Relaxed structures: In0.1875Ga0.8125Sb/Al0.75Ga0.25As0.25Sb0.75 on InAs(001)

Each layer is strained to the substrate's lattice, and an alloy is one quasirandom cell.

A superlattice of the two layers (Al16As5Ga28In4Sb43), relaxed in r2SCAN:
96
Lattice="8.6069 0 0 0 8.6069 0 0 0 36.7727" pbc="T T T"
Ga 4.272 4.299 0.739
Ga 4.305 0.005 0.775
Ga 0.028 4.297 0.834
In 8.597 0 0.891
Sb 6.413 4.3 2.308
Sb 2.281 0.002 2.441
Sb 6.317 0.001 2.448
Sb 2.192 4.298 2.361
Ga 2.221 2.17 3.933
Ga 6.379 2.185 3.914
Ga 2.223 6.434 3.925
Ga 6.379 6.42 3.91
Sb 8.6 2.155 5.332
Sb 8.601 6.45 5.327
Sb 4.305 2.168 5.564
Sb 4.305 6.436 5.561
Ga 4.302 4.303 7.107
In 8.605 4.303 7.079
Ga 4.305 8.605 7.104
In 8.603 8.604 7.073
Sb 2.246 4.302 8.718
Sb 6.358 4.302 8.718
Sb 2.232 8.605 8.738
Sb 6.372 8.605 8.738
Ga 2.205 2.167 10.26
Ga 6.401 2.164 10.256
Ga 2.205 6.437 10.259
Ga 6.4 6.44 10.255
Sb 8.604 2.236 11.707
Sb 8.603 6.367 11.705
Sb 4.306 2.151 11.867
Sb 4.306 6.453 11.865
Ga 8.596 4.303 13.342
In 0.004 8.604 13.337
Ga 4.314 4.303 13.401
Ga 4.301 8.605 13.399
Sb 2.139 4.305 14.895
Sb 6.467 4.302 14.944
Sb 2.222 8.604 14.995
Sb 6.388 8.603 14.985
Ga 6.448 2.144 16.498
Ga 2.158 2.18 16.465
Ga 2.159 6.425 16.474
Ga 6.448 6.458 16.503
Sb 0.016 2.142 18.012
Sb 4.286 2.153 18.018
Sb 4.287 6.45 18.029
Sb 0.015 6.465 18.022
Ga 8.598 4.298 19.531
Al 0.112 0.007 19.603
Ga 4.202 0.005 19.565
Al 4.316 4.295 19.555
As 2.168 0.01 21.03
Sb 6.437 0.004 21.02
Sb 2.146 4.301 21.048
Sb 6.464 4.296 21.105
Ga 2.162 2.06 22.48
Al 2.165 6.57 22.468
Ga 6.438 2.109 22.598
Al 6.439 6.494 22.607
Sb 0.035 2.107 24.047
Sb 4.262 2.114 24.107
Sb 0.043 6.504 24.055
Sb 4.256 6.496 24.119
Al 0.021 4.305 25.531
Al 4.282 4.302 25.622
Al 0.11 0.003 25.653
Al 4.184 0.004 25.735
As 2.101 0.002 27.133
Sb 6.495 0.003 27.11
Sb 2.11 4.302 27.14
Sb 6.498 4.303 27.133
Al 2.036 2.043 28.567
Al 2.037 6.564 28.569
Al 6.585 2.124 28.677
Al 6.585 6.485 28.678
Sb 4.272 2.09 30.03
Sb 4.273 6.515 30.037
As 0.047 2.114 30.061
As 0.046 6.497 30.065
Ga 0.05 4.301 31.372
Al 0.095 0.007 31.467
Al 4.277 4.297 31.467
Ga 4.207 0.004 31.643
Sb 6.487 4.302 32.915
As 2.102 0.009 32.989
Sb 6.492 0.007 33
Sb 2.135 4.303 32.982
Ga 2.126 2.066 34.426
Al 2.128 6.564 34.419
Ga 6.474 2.179 34.487
Al 6.473 6.434 34.502
Sb 4.286 2.137 35.979
Sb 0.013 2.21 36.001
Sb 0.022 6.389 36.013
Sb 4.279 6.472 35.995
